Relaxed surfaces of GaGeCuS4 (I-4)

Miller indices refer to the conventional cell with roughly a = 5.3 Å, c = 10.1 Å. A slab's termination, or an adsorbate's site, needn't be the most stable one. Unless it was free, the lattice is the bulk crystal's, which may come from another functional.

A (001) slab with CO added as an adsorbate (1 C, 4 Cu, 4 Ga, 4 Ge, 1 O and 16 S atoms), relaxed in r2SCAN with the first 15 atoms held:
30
Lattice="7.2005 0 0 0 7.2005 0 0 0 24.9652" pbc="T T F"
Cu 5.4 5.4 6.75
S 0 1.754 7.124
S 3.6 1.846 7.124
S 0.245 5.433 7.152
S 3.356 5.367 7.152
Ge 0.026 0.067 8.531
Ga 3.589 0.076 8.536
Ga 0.012 3.524 8.536
Ge 3.575 3.533 8.531
S 1.766 0.081 9.949
S 1.834 3.519 9.949
S 5.355 3.678 9.907
S 5.446 7.122 9.907
Cu 5.4 1.8 11.233
Cu 1.8 5.4 11.233
S 3.527 1.77 12.548
S 3.677 5.448 12.529
S 0.076 1.83 12.55
S 7.15 5.353 12.57
Ga 7.131 0.005 13.948
Ga 3.686 3.617 13.926
Ge 3.648 7.198 13.928
Ge 7.167 3.581 13.951
S 5.335 0 15.344
S 5.459 3.6 15.345
S 1.795 3.713 15.308
S 1.83 7.109 15.302
Cu 2.336 1.822 16.336
C 3.333 1.825 17.853
O 3.965 1.822 18.793

A (001) slab (4 Cu, 4 Ga, 4 Ge and 16 S atoms), relaxed in r2SCAN with the first 15 atoms held:
28
Lattice="7.2005 0 0 0 7.2005 0 0 0 24.9652" pbc="T T F"
Cu 5.4 5.4 6.75
S 0 1.754 7.124
S 3.6 1.846 7.124
S 0.245 5.433 7.152
S 3.356 5.367 7.152
Ge 0.026 0.067 8.531
Ga 3.589 0.076 8.536
Ga 0.012 3.524 8.536
Ge 3.575 3.533 8.531
S 1.766 0.081 9.949
S 1.834 3.519 9.949
S 5.355 3.678 9.907
S 5.446 7.122 9.907
Cu 5.4 1.8 11.233
Cu 1.8 5.4 11.233
S 3.683 5.434 12.516
S 7.121 5.367 12.517
S 0.08 1.844 12.559
S 3.523 1.757 12.559
Ga 3.679 3.613 13.931
Ge 7.135 3.626 13.932
Ge 3.668 7.176 13.932
Ga 7.124 7.188 13.931
S 5.45 3.601 15.342
S 1.768 3.845 15.313
S 1.835 6.959 15.314
S 5.353 7.198 15.341
Cu 1.803 1.802 15.725

A (001) slab (4 Cu, 4 Ga, 4 Ge and 16 S atoms), relaxed in HSE06+D4 with the first 15 atoms held:
28
Lattice="7.2005 0 0 0 7.2005 0 0 0 24.9652" pbc="T T F"
Cu 5.4 5.4 6.75
S 0 1.754 7.124
S 3.6 1.846 7.124
S 0.245 5.433 7.152
S 3.356 5.367 7.152
Ge 0.026 0.067 8.531
Ga 3.589 0.076 8.536
Ga 0.012 3.524 8.536
Ge 3.575 3.533 8.531
S 1.766 0.081 9.949
S 1.834 3.519 9.949
S 5.355 3.678 9.907
S 5.446 7.122 9.907
Cu 5.4 1.8 11.233
Cu 1.8 5.4 11.233
S 0.112 1.848 12.512
S 3.488 1.752 12.512
S 3.716 5.444 12.465
S 7.085 5.357 12.465
Ga 3.672 3.615 13.855
Ge 7.132 3.621 13.864
Ge 3.669 7.18 13.864
Ga 7.129 7.186 13.855
S 1.757 3.852 15.215
S 1.843 6.949 15.215
S 5.357 0.014 15.26
S 5.444 3.586 15.26
Cu 1.8 1.8 15.685

A (001) slab with CO added as an adsorbate (1 C, 4 Cu, 4 Ga, 4 Ge, 1 O and 16 S atoms), relaxed in HSE06+D4 with the first 15 atoms held:
30
Lattice="7.2005 0 0 0 7.2005 0 0 0 24.9652" pbc="T T F"
Cu 5.4 5.4 6.75
S 0 1.754 7.124
S 3.6 1.846 7.124
S 0.245 5.433 7.152
S 3.356 5.367 7.152
Ge 0.026 0.067 8.531
Ga 3.589 0.076 8.536
Ga 0.012 3.524 8.536
Ge 3.575 3.533 8.531
S 1.766 0.081 9.949
S 1.834 3.519 9.949
S 5.355 3.678 9.907
S 5.446 7.122 9.907
Cu 5.4 1.8 11.233
Cu 1.8 5.4 11.233
S 0.109 1.837 12.504
S 3.495 1.763 12.5
S 7.116 5.348 12.515
S 3.715 5.454 12.469
Ga 3.681 3.621 13.845
Ga 7.135 0.004 13.872
Ge 7.165 3.584 13.883
Ge 3.65 7.194 13.855
S 1.786 3.746 15.212
S 1.839 7.089 15.208
S 5.339 0.009 15.26
S 5.454 3.589 15.261
Cu 2.354 1.831 16.198
C 3.502 1.838 17.651
O 4.213 1.835 18.522
